Relaxed structures from a DFT study of an O vacancy near the interface of amorphous SiO2 on monolayer MoS2

They can include metastable forms and reference structures, such as a clean host or a free molecule. Learned potentials proposed many of the starting structures, and made any amorphous part.

A periodic cell (H8Mo16O85S32Si41, charge +2), relaxed in r2SCAN+rVV10:
182
Lattice="12.6898 0 0 0 10.9897 0 0 0 22.2049" pbc="T T T"
S 4.864 7.898 1.948
S 1.669 2.401 2.016
S 4.862 2.408 1.966
S 8.073 2.404 2.007
S 0.088 5.139 2.018
S 3.266 5.139 1.972
S 6.471 5.143 1.963
S 9.658 5.146 2.013
S 1.69 7.907 1.98
S 8.055 7.914 1.963
S 11.217 7.92 1.98
S 0.105 10.679 2.015
S 3.265 10.66 1.965
S 6.459 10.657 1.956
S 9.636 10.682 2.007
S 11.224 2.413 2.102
Mo 3.285 1.495 3.538
Mo 6.447 1.495 3.523
Mo 4.87 4.24 3.522
Mo 8.045 4.248 3.549
Mo 0.114 6.993 3.539
Mo 3.281 6.978 3.516
Mo 6.463 6.985 3.503
Mo 9.628 7.001 3.537
Mo 1.698 9.737 3.543
Mo 4.862 9.739 3.505
Mo 8.037 9.738 3.531
Mo 0.136 1.48 3.624
Mo 9.618 1.484 3.612
Mo 1.698 4.238 3.561
Mo 11.217 4.263 3.628
Mo 11.213 9.743 3.559
S 4.875 7.891 5.039
S 1.742 2.415 5.135
S 4.872 2.414 5.084
S 7.992 2.418 5.106
S 0.143 5.193 5.128
S 3.3 5.161 5.09
S 6.445 5.171 5.081
S 9.593 5.202 5.118
S 1.713 7.899 5.09
S 8.023 7.904 5.076
S 11.221 7.904 5.085
S 0.126 10.611 5.137
S 9.604 10.624 5.116
S 3.291 10.651 5.077
S 6.432 10.654 5.058
S 11.234 2.395 5.225
H 8.845 1.952 7.209
H 4.673 8.694 7.162
Si 10.985 2.557 7.565
O 11.069 4.147 7.61
O 9.87 8.919 7.583
O 4.646 9.562 7.582
H 10.496 8.193 7.744
O 9.597 1.804 7.803
O 7.368 9.72 7.829
H 12.518 6.919 7.981
O 11.587 6.738 8.148
Si 5.911 10.102 8.409
O 5.681 0.733 8.504
O 3.506 2.421 8.458
O 12.055 1.974 8.614
Si 8.648 9.081 8.616
Si 11.178 5.292 8.772
Si 4.923 1.957 9.148
O 9.68 5.427 9.326
O 8.255 7.659 9.263
O 1.478 0.919 9.497
O 5.929 3.111 9.531
O 6.989 5.435 9.454
Si 2.5 2.148 9.715
O 12.334 4.767 9.772
O 8.981 10.087 9.82
Si 12.55 1.044 9.868
Si 8.356 6.194 9.877
O 5.87 9.543 9.919
O 11.498 10.815 9.978
O 4.377 5.117 10.104
O 1.948 5.998 10.239
Si 5.889 4.578 10.25
O 1.818 3.405 10.411
O 4.039 7.66 10.354
O 3.965 1.596 10.588
Si 0.966 4.788 10.695
Si 10.033 10.858 10.733
Si 3.449 6.237 10.816
O 9.538 1.417 10.888
Si 4.756 8.969 10.925
O 3.584 10.092 11.104
O 12.679 1.567 11.421
O 8.43 6.144 11.488
O 6.184 4.519 11.828
Si 3.801 0.476 11.908
O 10.932 5.952 11.938
O 9.482 3.727 12.085
Si 8.927 2.216 12.171
O 7.292 2.252 12.163
O 0.826 10.128 12.175
O 10.037 10.194 12.22
O 0.581 4.996 12.259
O 5.555 8.761 12.314
Si 9.506 5.323 12.375
O 3.427 6.13 12.427
Si 0.857 0.726 12.524
O 2.454 1.124 12.491
O 0.154 7.621 12.557
O 5.085 0.278 12.849
Si 12.253 6.149 12.851
Si 6.438 3.39 12.955
Si 0.92 8.872 13.211
O 7.57 10.34 13.224
Si 6.009 9.965 13.322
O 2.477 8.414 13.411
O 9.319 1.348 13.492
O 5.009 2.904 13.536
Si 9.139 10.714 13.495
Si 3.077 6.943 13.793
O 9.299 5.578 13.937
O 0.304 0.988 13.998
O 7.299 3.932 14.207
O 11.803 6.083 14.404
O 4.451 7.074 14.636
O 0.285 9.411 14.61
O 1.92 6.193 14.664
O 5.641 9.469 14.8
O 9.681 10.084 14.856
Si 4.403 3.068 15.045
O 3.096 3.98 14.962
Si 10.313 6.112 15.075
Si 0.493 10.908 15.228
O 9.684 7.542 15.474
O 4.033 1.605 15.59
Si 5.055 8.191 15.634
Si 2.108 4.987 15.748
Si 7.099 3.839 15.824
O 2.008 10.971 15.771
O 5.49 3.776 16.024
Si 9.572 9.033 16.084
O 0.794 4.138 16.213
O 12.164 0.361 16.349
O 7.771 2.46 16.352
O 10.355 5.132 16.355
Si 2.954 0.982 16.619
O 6.237 7.624 16.598
O 3.862 8.747 16.572
O 7.77 5.061 16.654
O 8.165 9.338 16.857
O 2.778 5.588 17.097
O 10.84 9.147 17.061
O 9.915 1.27 17.261
O 2.082 2.134 17.324
Si 9.192 5.008 17.486
Si 11.457 1.02 17.639
Si 0.885 3.206 17.571
O 3.752 0.159 17.744
Si 8.65 2.167 17.694
Si 6.958 8.609 17.695
Si 4.083 9.582 17.949
O 12.22 2.418 17.951
O 9.22 3.589 18.253
O 5.704 9.513 18.27
O 9.432 6.198 18.527
H 7.134 0.798 18.647
O 0.261 8.758 18.636
Si 11.427 9.31 18.564
Si 2.419 5.404 18.688
O 1.338 4.181 18.779
O 11.508 10.919 18.848
O 7.76 1.495 18.859
O 7.683 7.991 18.995
O 3.016 9.003 19.014
H 4.337 4.403 19.258
O 1.756 6.727 19.297
O 3.763 5.119 19.54
Si 9.132 7.443 19.52
Si 1.594 8.321 19.465
O 10.356 8.517 19.5
O 1.279 8.746 20.995
O 9.013 6.992 21.068
H 8.286 6.407 21.293
H 1.964 8.603 21.652

A periodic cell (H8Mo16O85S32Si41, charge +2), relaxed in r2SCAN+rVV10:
182
Lattice="12.6898 0 0 0 10.9897 0 0 0 22.2049" pbc="T T T"
S 12.058 2.81 1.541
S 0.963 5.568 1.548
S 10.464 5.559 1.55
S 0.957 0.058 1.559
S 4.127 0.065 1.563
S 7.292 0.065 1.564
S 10.468 0.057 1.553
S 2.546 2.815 1.556
S 5.713 2.811 1.568
S 8.881 2.805 1.559
S 7.289 5.549 1.568
S 4.13 5.562 1.565
S 2.553 8.305 1.573
S 5.709 8.31 1.559
S 8.882 8.309 1.554
S 12.052 8.302 1.564
Mo 0.953 1.899 3.1
Mo 4.125 1.898 3.114
Mo 7.3 1.894 3.117
Mo 10.474 1.892 3.103
Mo 2.54 4.645 3.108
Mo 5.707 4.639 3.12
Mo 8.884 4.638 3.108
Mo 12.057 4.65 3.089
Mo 0.954 7.394 3.105
Mo 4.129 7.392 3.12
Mo 7.3 7.39 3.101
Mo 10.462 7.386 3.105
Mo 2.544 10.137 3.116
Mo 5.708 10.139 3.118
Mo 8.879 10.134 3.109
Mo 12.054 10.135 3.108
S 10.466 0.061 4.643
S 12.062 2.828 4.62
S 10.472 5.553 4.649
S 8.878 8.299 4.65
S 0.952 0.069 4.654
S 4.125 0.07 4.665
S 7.299 0.062 4.666
S 2.535 2.814 4.659
S 5.712 2.808 4.67
S 8.894 2.808 4.661
S 0.95 5.559 4.652
S 4.123 5.556 4.67
S 7.301 5.558 4.66
S 2.539 8.307 4.668
S 5.723 8.304 4.659
S 12.053 8.302 4.658
O 11.591 1.426 7.078
H 11.182 0.63 7.441
O 4.49 9.379 7.395
H 4.397 8.426 7.474
O 9.556 9.06 7.628
O 11.248 4.009 7.666
H 10.135 8.28 7.673
O 11.168 6.695 7.874
H 12.068 7.027 7.958
O 7.078 9.803 7.953
Si 11.94 2.614 8.153
Si 5.545 10.052 8.446
O 5.122 0.621 8.537
Si 10.907 5.275 8.664
Si 8.312 9.017 8.678
O 2.95 2.136 8.767
O 7.943 7.482 9.042
O 9.35 5.26 9.083
Si 1.413 2.335 9.218
O 5.395 3.079 9.341
Si 4.429 1.797 9.409
O 6.637 5.276 9.408
O 11.313 2.217 9.618
O 0.826 0.882 9.75
Si 8.037 6.022 9.715
O 11.987 5.139 9.846
O 5.483 9.352 9.89
O 8.669 9.762 10.057
Si 5.513 4.434 10.218
O 4.05 5.114 10.209
O 1.272 3.446 10.41
O 11.104 10.704 10.382
Si 12.042 1.022 10.473
O 1.649 6.035 10.454
O 3.701 7.616 10.629
Si 0.58 4.871 10.789
O 4.293 1.484 10.986
Si 3.154 6.17 11.031
Si 9.598 10.638 11.016
O 9.026 1.173 11.1
Si 4.476 8.932 11.076
O 8.146 5.989 11.325
O 3.368 10.087 11.298
O 5.85 4.285 11.799
O 12.35 1.437 12.002
O 10.559 5.9 12.01
Si 3.663 0.483 12.091
O 9.107 3.599 12.171
O 6.926 2.079 12.416
Si 8.55 2.086 12.361
O 0.196 4.985 12.365
Si 9.131 5.222 12.351
O 5.38 8.725 12.403
O 9.628 10.015 12.514
O 0.675 10.058 12.501
O 2.289 1.14 12.617
O 3.149 5.954 12.643
O 12.475 7.593 12.758
Si 0.774 0.647 12.884
Si 6.012 3.261 13.039
Si 11.854 6.115 12.952
O 4.719 0.104 13.264
Si 0.654 8.755 13.457
O 7.235 10.308 13.542
O 2.181 8.211 13.647
Si 5.705 9.831 13.557
O 9.039 1.278 13.695
O 4.592 2.782 13.666
Si 8.798 10.651 13.774
O 8.826 5.569 13.889
Si 2.753 6.733 14.014
O 6.823 3.889 14.304
O 0.41 0.862 14.431
O 11.352 5.998 14.488
O 1.555 6.011 14.866
O 4.096 6.839 14.923
O 0.04 9.259 14.885
O 5.417 9.157 14.985
Si 9.832 6.018 15.073
Si 4.005 2.838 15.187
O 2.779 3.856 15.221
O 9.327 10.042 15.155
O 9.23 7.438 15.554
Si 0.23 10.718 15.576
O 3.491 1.391 15.688
Si 6.717 3.653 15.908
Si 4.751 7.977 15.863
Si 1.748 4.833 15.971
O 5.147 3.385 16.21
O 9.848 4.969 16.303
Si 9.194 8.883 16.267
O 7.568 2.34 16.37
O 0.458 3.947 16.447
O 11.691 0.198 16.472
O 1.571 10.71 16.473
O 7.295 4.896 16.786
O 3.589 8.66 16.764
Si 2.624 0.85 16.941
O 5.887 7.419 16.898
O 7.821 9.158 17.111
O 10.483 8.887 17.235
O 2.361 5.482 17.337
Si 8.769 4.888 17.506
O 9.555 1.102 17.596
O 1.854 2.068 17.674
Si 11.115 0.825 17.834
Si 8.298 2.079 17.805
Si 0.563 3.053 17.822
O 3.604 0.1 17.986
Si 6.625 8.428 17.954
Si 3.802 9.488 18.14
O 11.936 2.187 18.177
O 8.869 3.509 18.347
O 9.085 6.121 18.484
O 5.393 9.341 18.549
H 6.645 0.819 18.668
O 12.634 8.504 18.747
Si 11.113 9.076 18.704
O 7.262 1.513 18.913
Si 2.05 5.257 18.926
O 0.905 4.091 19.026
O 11.23 10.681 19.012
O 2.659 8.94 19.155
H 3.984 4.217 19.299
O 7.365 7.833 19.271
O 1.507 6.596 19.639
Si 8.839 7.234 19.626
Si 1.289 8.189 19.617
O 3.405 4.855 19.723
O 10.066 8.306 19.702
O 8.791 6.569 21.113
H 8.16 5.849 21.202
O 0.999 8.659 21.16
H 0.951 9.613 21.276

A periodic cell (H8Mo16O85S32Si41, charge +1, net moment 1 μB), relaxed in r2SCAN+rVV10:
182
Lattice="12.6898 0 0 0 10.9897 0 0 0 22.2049" pbc="T T T"
S 1.654 2.527 1.715
S 4.824 2.527 1.709
S 8 2.529 1.702
S 11.177 2.529 1.709
S 0.07 5.271 1.714
S 3.24 5.27 1.715
S 6.419 5.271 1.707
S 9.591 5.272 1.714
S 1.667 8.016 1.745
S 4.826 8.017 1.715
S 8.001 8.026 1.71
S 11.175 8.022 1.704
S 0.072 10.769 1.712
S 3.237 10.77 1.712
S 6.411 10.768 1.706
S 9.586 10.766 1.706
Mo 0.071 1.608 3.272
Mo 3.241 1.611 3.269
Mo 6.414 1.613 3.26
Mo 9.583 1.612 3.255
Mo 1.657 4.356 3.274
Mo 4.829 4.356 3.268
Mo 8.004 4.356 3.267
Mo 11.173 4.361 3.271
Mo 0.067 7.103 3.268
Mo 3.246 7.093 3.279
Mo 6.424 7.102 3.263
Mo 9.588 7.108 3.264
Mo 1.656 9.86 3.278
Mo 4.825 9.857 3.267
Mo 7.997 9.852 3.267
Mo 11.176 9.854 3.266
S 1.655 2.523 4.832
S 4.832 2.525 4.824
S 7.998 2.525 4.82
S 11.17 2.524 4.808
S 0.07 5.276 4.829
S 3.246 5.263 4.833
S 6.419 5.271 4.822
S 9.583 5.28 4.826
S 1.654 8.019 4.832
S 4.838 8.011 4.807
S 8.001 8.02 4.824
S 11.175 8.023 4.812
S 0.065 10.77 4.835
S 3.242 10.775 4.827
S 6.412 10.776 4.815
S 9.582 10.773 4.814
H 4.844 8.863 6.872
H 9.761 0.948 6.998
H 12.219 6.665 7.308
O 9.889 8.995 7.548
O 4.745 9.615 7.472
O 11.096 3.986 7.64
H 10.472 8.219 7.604
O 9.958 1.508 7.76
Si 11.337 2.375 7.767
O 11.439 6.631 7.872
O 7.432 9.827 7.894
Si 5.936 10.109 8.421
O 3.474 2.402 8.593
Si 8.695 9.086 8.619
O 5.638 0.712 8.663
Si 11.15 5.234 8.667
O 8.258 7.621 9.151
Si 4.895 1.95 9.281
O 11.94 2.248 9.301
O 9.681 5.396 9.314
O 6.965 5.417 9.504
O 1.443 0.935 9.745
O 5.915 3.093 9.659
O 12.343 4.969 9.74
Si 8.361 6.181 9.83
Si 2.466 2.172 9.854
O 5.855 9.435 9.885
O 9.084 9.952 9.92
Si 12.546 1.107 10.24
O 11.56 10.819 10.237
O 4.385 5.094 10.258
Si 5.904 4.567 10.357
O 1.97 6.035 10.351
O 1.768 3.453 10.483
O 4.045 7.637 10.531
O 3.948 1.632 10.742
Si 0.922 4.854 10.71
Si 10.045 10.805 10.859
O 9.467 1.341 10.993
Si 3.454 6.213 10.962
Si 4.803 8.957 10.991
O 3.66 10.107 11.198
O 8.428 6.175 11.449
O 0.047 1.558 11.797
O 6.234 4.505 11.938
Si 3.855 0.477 12.03
O 10.895 5.969 11.975
O 9.427 3.726 12.129
O 7.274 2.21 12.296
Si 8.91 2.197 12.256
O 0.529 5.007 12.284
Si 9.459 5.339 12.367
O 5.652 8.778 12.357
O 0.888 10.109 12.413
O 10.039 10.166 12.361
O 3.416 6.066 12.576
O 2.545 1.085 12.715
O 0.134 7.616 12.698
Si 0.959 0.691 12.811
Si 12.205 6.139 12.898
O 5.142 0.268 12.966
Si 6.43 3.365 13.068
Si 0.932 8.819 13.397
Si 6.055 9.948 13.416
O 7.604 10.351 13.383
O 9.35 1.365 13.593
O 4.987 2.886 13.634
O 2.483 8.345 13.583
Si 9.171 10.729 13.626
O 9.207 5.627 13.925
Si 3.075 6.869 13.944
O 0.469 0.932 14.308
O 7.275 3.876 14.346
O 11.736 6.024 14.446
O 1.915 6.131 14.825
O 4.457 7.006 14.779
O 0.305 9.326 14.815
O 5.664 9.4 14.872
O 9.712 10.106 14.996
Si 4.372 2.977 15.145
O 3.094 3.93 15.109
Si 10.234 6.088 15.084
O 9.659 7.53 15.531
Si 0.527 10.796 15.485
O 3.938 1.508 15.639
Si 5.084 8.146 15.737
Si 2.108 4.926 15.907
Si 7.074 3.739 15.956
O 1.994 10.812 16.144
O 5.472 3.603 16.165
Si 9.569 9.008 16.178
O 10.249 5.062 16.33
O 0.803 4.068 16.386
O 12.128 0.277 16.525
O 7.809 2.387 16.477
O 6.265 7.58 16.706
O 3.916 8.739 16.68
Si 2.978 0.92 16.802
O 7.695 4.982 16.795
O 8.162 9.316 16.952
O 10.813 9.077 17.182
O 2.78 5.529 17.255
O 9.923 1.205 17.486
O 2.138 2.098 17.509
Si 9.166 4.965 17.534
Si 0.912 3.143 17.747
Si 11.47 0.943 17.831
Si 8.664 2.137 17.845
Si 6.988 8.559 17.807
O 3.884 0.157 17.891
O 12.261 2.329 18.133
Si 4.133 9.556 18.069
O 9.25 3.572 18.345
O 5.742 9.443 18.419
O 9.475 6.179 18.523
O 0.298 8.674 18.606
Si 11.458 9.22 18.66
H 7.145 0.804 18.847
O 1.342 4.139 18.949
Si 2.431 5.356 18.85
O 7.741 1.537 19.023
O 11.536 10.817 19.014
O 7.739 7.944 19.094
O 3.023 8.985 19.091
H 4.284 4.273 19.494
O 1.799 6.699 19.452
Si 1.599 8.3 19.521
Si 9.183 7.36 19.591
O 10.428 8.408 19.623
O 3.772 5.058 19.701
O 1.174 8.818 20.985
O 9.065 6.827 21.107
H 8.31 6.281 21.34
H 1.664 8.539 21.767

A periodic cell (H8Mo16O85S32Si41, charge +2), relaxed in r2SCAN+rVV10:
182
Lattice="12.6898 0 0 0 10.9897 0 0 0 22.2049" pbc="T T T"
S 1.443 2.385 2.025
S 4.633 2.394 1.973
S 7.845 2.39 2.011
S 3.043 5.129 1.979
S 6.241 5.132 1.97
S 9.432 5.13 2.014
S 12.554 5.123 2.018
S 1.47 7.897 1.982
S 4.64 7.887 1.959
S 7.827 7.898 1.967
S 10.994 7.91 1.98
S 3.042 10.646 1.975
S 6.232 10.642 1.963
S 9.412 10.669 2.012
S 12.571 10.669 2.025
S 10.999 2.397 2.11
Mo 3.059 1.481 3.548
Mo 6.218 1.481 3.527
Mo 4.645 4.226 3.53
Mo 3.058 6.967 3.524
Mo 6.236 6.973 3.513
Mo 9.405 6.985 3.535
Mo 12.58 6.98 3.536
Mo 4.639 9.725 3.517
Mo 7.815 9.725 3.535
Mo 9.39 1.471 3.619
Mo 12.598 1.468 3.635
Mo 1.473 4.226 3.564
Mo 7.817 4.236 3.551
Mo 10.992 4.249 3.63
Mo 1.474 9.725 3.551
Mo 10.988 9.73 3.564
S 1.517 2.405 5.144
S 4.646 2.4 5.093
S 7.761 2.407 5.104
S 3.074 5.149 5.096
S 6.22 5.157 5.088
S 9.368 5.187 5.121
S 12.609 5.182 5.125
S 1.485 7.885 5.093
S 4.649 7.883 5.058
S 7.806 7.888 5.077
S 10.998 7.887 5.081
S 3.067 10.635 5.09
S 6.215 10.642 5.064
S 9.379 10.61 5.125
S 12.589 10.597 5.145
S 10.998 2.385 5.236
H 8.536 2.182 7.21
H 4.49 8.806 7.245
Si 10.73 2.607 7.568
O 10.992 4.179 7.606
O 9.847 8.902 7.615
O 4.58 9.691 7.613
O 7.31 9.551 7.741
O 9.275 2.01 7.815
H 10.47 8.174 7.788
H 12.434 6.926 7.895
O 11.511 6.763 8.113
Si 5.93 10.078 8.403
O 5.868 0.709 8.582
O 11.72 1.927 8.633
Si 8.605 9.083 8.617
Si 11.102 5.328 8.76
O 3.581 2.014 9.156
O 5.944 3.239 9.321
O 1.223 0.932 9.378
O 9.621 5.443 9.355
Si 5.183 1.844 9.479
O 6.935 5.601 9.499
O 8.38 7.747 9.496
O 8.819 10.287 9.668
Si 12.333 1.007 9.823
O 12.249 4.842 9.78
O 5.955 9.366 9.859
Si 2.248 2.011 10.017
O 4.318 5.194 9.97
Si 8.343 6.23 9.981
O 11.378 10.72 10.034
Si 5.822 4.635 10.146
O 1.898 6.039 10.249
O 1.661 3.443 10.384
O 3.956 7.718 10.426
Si 0.888 4.849 10.686
Si 9.875 10.87 10.701
Si 3.415 6.252 10.793
O 9.585 1.473 10.885
Si 4.816 8.972 10.909
O 3.775 10.228 10.973
O 5.143 1.487 11.072
O 12.604 1.516 11.396
O 8.419 6.006 11.585
O 2.561 1.354 11.668
O 5.984 4.502 11.743
Si 4.109 0.541 11.845
O 10.94 6.169 11.97
O 9.798 3.743 12.114
O 1.141 10.174 12.075
Si 9.075 2.305 12.191
O 7.469 2.489 12.181
O 9.744 10.152 12.152
Si 1.016 0.767 12.32
O 0.536 5.072 12.258
O 5.557 8.82 12.341
Si 9.626 5.33 12.423
O 3.468 6.069 12.405
O 0.276 7.729 12.503
Si 12.299 6.298 12.842
Si 6.465 3.52 12.923
Si 1.126 8.927 13.144
O 4.705 0.112 13.265
O 7.37 10.582 13.287
O 2.637 8.383 13.394
O 9.384 1.359 13.48
Si 5.895 9.955 13.469
Si 8.985 10.765 13.476
O 5.181 2.842 13.65
Si 3.174 6.883 13.781
O 0.907 1.108 13.864
O 9.49 5.475 14.007
O 7.258 4.285 14.109
O 11.914 6.277 14.413
O 0.484 9.563 14.49
O 2.002 6.162 14.65
O 4.523 6.978 14.675
O 9.524 10.069 14.802
O 5.774 9.302 14.915
O 3.277 4.003 15.013
Si 0.77 0.04 15.133
Si 10.441 6.166 15.108
Si 4.592 3.102 15.153
O 9.675 7.543 15.449
Si 7.253 4.036 15.724
Si 5.114 8.057 15.728
O 4.226 1.678 15.794
Si 2.228 4.984 15.754
O 2.197 0.007 15.855
Si 9.552 9.037 16.042
O 12.3 0.541 16.085
O 8.014 2.637 16.06
O 5.676 3.872 16.084
O 0.937 4.09 16.182
O 10.571 5.242 16.422
O 7.969 5.185 16.617
O 3.924 8.671 16.635
Si 3.116 1.002 16.745
O 6.277 7.489 16.713
O 10.904 9.221 16.896
O 8.191 9.274 16.912
O 10.019 1.279 17.053
O 2.834 5.622 17.117
Si 11.564 1.062 17.438
O 2.187 2.119 17.433
Si 8.767 2.213 17.447
Si 9.359 5.045 17.493
Si 0.982 3.205 17.57
O 3.883 0.113 17.835
Si 7.015 8.512 17.767
O 12.284 2.449 17.863
Si 4.152 9.518 18.011
O 9.342 3.569 18.144
H 7.211 0.778 18.245
O 5.765 9.411 18.346
Si 11.516 9.342 18.397
O 7.763 1.522 18.501
O 0.336 8.752 18.476
O 9.571 6.149 18.629
O 11.653 10.952 18.631
Si 2.453 5.428 18.704
O 1.377 4.203 18.774
O 7.78 7.914 19.051
O 3.052 8.974 19.057
H 4.416 4.498 19.257
O 1.753 6.728 19.319
Si 1.594 8.327 19.427
O 10.445 8.579 19.352
Si 9.275 7.461 19.532
O 3.793 5.159 19.566
O 1.159 8.8 20.91
O 9.264 7.13 21.113
H 8.588 6.524 21.426
H 1.746 8.613 21.647

A periodic cell (H8Mo16O85S32Si41), relaxed in r2SCAN+rVV10:
182
Lattice="12.6898 0 0 0 10.9897 0 0 0 22.2049" pbc="T T T"
S 1.425 2.599 1.711
S 4.601 2.599 1.7
S 7.785 2.597 1.698
S 10.96 2.591 1.687
S 3.016 5.339 1.701
S 6.197 5.339 1.694
S 9.368 5.336 1.703
S 12.536 5.341 1.7
S 1.444 8.101 1.716
S 4.608 8.092 1.697
S 7.783 8.095 1.688
S 10.959 8.108 1.692
S 3.017 10.848 1.7
S 6.193 10.842 1.692
S 9.371 10.847 1.703
S 12.536 10.854 1.708
Mo 6.193 1.683 3.249
Mo 10.952 4.412 3.25
Mo 6.205 7.172 3.245
Mo 9.372 7.183 3.243
Mo 12.538 7.184 3.244
Mo 7.777 9.921 3.247
Mo 3.017 1.682 3.26
Mo 9.379 1.693 3.254
Mo 12.525 1.688 3.276
Mo 1.433 4.43 3.263
Mo 4.608 4.431 3.256
Mo 7.781 4.427 3.257
Mo 3.022 7.17 3.256
Mo 1.436 9.94 3.262
Mo 4.607 9.931 3.25
Mo 10.958 9.931 3.262
S 1.429 2.6 4.836
S 4.609 2.599 4.813
S 7.775 2.6 4.815
S 10.958 2.592 4.834
S 3.023 5.342 4.816
S 6.198 5.346 4.81
S 9.367 5.35 4.811
S 12.533 5.354 4.811
S 1.433 8.095 4.812
S 4.615 8.084 4.788
S 7.787 8.088 4.803
S 10.96 8.09 4.796
S 3.023 10.845 4.817
S 6.198 10.844 4.799
S 9.359 10.841 4.812
S 12.533 10.85 4.84
H 4.668 8.966 6.839
H 9.396 1.167 7.089
H 11.904 6.505 7.066
O 4.672 9.707 7.461
O 11.123 3.974 7.609
O 9.934 8.967 7.608
Si 11.243 2.294 7.678
H 10.499 8.175 7.682
O 7.388 9.623 7.749
O 9.676 1.731 7.816
O 11.382 6.594 7.875
Si 5.954 10.044 8.361
Si 8.668 9.048 8.585
O 5.834 0.648 8.693
Si 11.108 5.175 8.654
O 3.565 1.961 9.328
O 8.38 7.618 9.284
O 11.655 2.25 9.366
O 9.655 5.312 9.366
O 5.939 3.169 9.461
O 6.929 5.512 9.536
Si 5.177 1.778 9.598
O 1.174 0.885 9.673
O 12.272 4.993 9.79
O 5.902 9.229 9.768
O 8.863 10.093 9.803
Si 8.378 6.145 9.89
Si 12.303 1.079 10.196
Si 2.226 1.986 10.179
O 4.338 5.114 10.155
Si 5.854 4.571 10.263
O 11.39 10.74 10.28
O 1.934 6.006 10.405
O 1.632 3.417 10.529
O 3.982 7.639 10.632
Si 0.851 4.846 10.734
Si 9.85 10.802 10.82
Si 4.868 8.921 10.937
O 9.41 1.368 11.016
Si 3.434 6.173 10.966
O 3.828 10.176 11.056
O 5.189 1.419 11.196
O 8.43 6.044 11.519
O 12.648 1.449 11.797
O 2.625 1.312 11.85
O 6.068 4.463 11.869
Si 4.148 0.476 11.953
O 10.919 6.152 12.022
O 9.7 3.721 12.178
Si 9.031 2.255 12.311
O 0.493 5.032 12.324
O 5.703 8.827 12.329
O 1.238 10.108 12.288
O 9.746 10.093 12.29
O 7.425 2.39 12.422
Si 9.573 5.332 12.399
Si 1.142 0.699 12.568
O 3.471 5.965 12.586
O 0.279 7.679 12.676
Si 12.261 6.244 12.913
Si 6.426 3.465 13.075
Si 1.159 8.848 13.322
O 4.737 0.021 13.374
O 7.408 10.599 13.432
Si 5.965 9.901 13.523
O 9.443 1.341 13.607
O 2.665 8.29 13.576
Si 9.027 10.749 13.596
O 5.096 2.808 13.753
O 9.349 5.537 13.978
Si 3.178 6.786 13.95
O 1.167 0.987 14.136
O 7.173 4.202 14.313
O 11.827 6.174 14.478
O 0.522 9.47 14.684
O 1.988 6.111 14.841
O 4.532 6.878 14.848
O 5.866 9.164 14.934
O 9.542 10.031 14.926
Si 10.332 6.092 15.122
O 3.261 3.972 15.197
Si 4.511 2.982 15.265
Si 0.791 10.924 15.352
O 9.627 7.472 15.576
O 4.041 1.544 15.808
Si 5.174 8.001 15.82
Si 7.179 3.881 15.905
Si 2.21 4.937 15.946
O 12.227 0.515 16.139
Si 9.563 8.98 16.141
O 8.01 2.515 16.224
O 5.618 3.618 16.27
O 2.072 10.846 16.311
O 0.929 4.025 16.369
O 10.423 5.084 16.382
O 4.019 8.708 16.705
O 7.849 5.051 16.808
O 6.318 7.444 16.835
Si 3.087 0.936 16.958
O 10.942 9.142 16.955
O 8.224 9.239 17.043
O 10.008 1.168 17.266
O 2.798 5.573 17.32
Si 11.575 0.969 17.556
Si 8.763 2.123 17.621
Si 9.31 4.946 17.558
O 2.247 2.116 17.666
Si 0.983 3.147 17.758
Si 7.063 8.454 17.895
O 4.001 0.113 17.994
O 12.304 2.345 18.008
Si 4.221 9.498 18.116
O 9.353 3.496 18.268
O 0.4 8.61 18.44
Si 11.587 9.227 18.441
H 7.225 0.7 18.483
O 5.821 9.353 18.49
O 9.62 6.088 18.63
O 7.752 1.474 18.694
O 11.751 10.829 18.707
Si 2.431 5.362 18.911
O 1.313 4.17 18.963
O 3.083 8.924 19.099
O 7.843 7.837 19.16
O 10.516 8.479 19.402
O 1.81 6.695 19.541
Si 1.62 8.296 19.489
H 4.23 4.201 19.604
Si 9.348 7.361 19.595
O 3.758 5.021 19.762
O 1.097 8.921 20.871
O 9.413 6.994 21.152
H 8.866 6.306 21.538
H 1.426 8.63 21.732
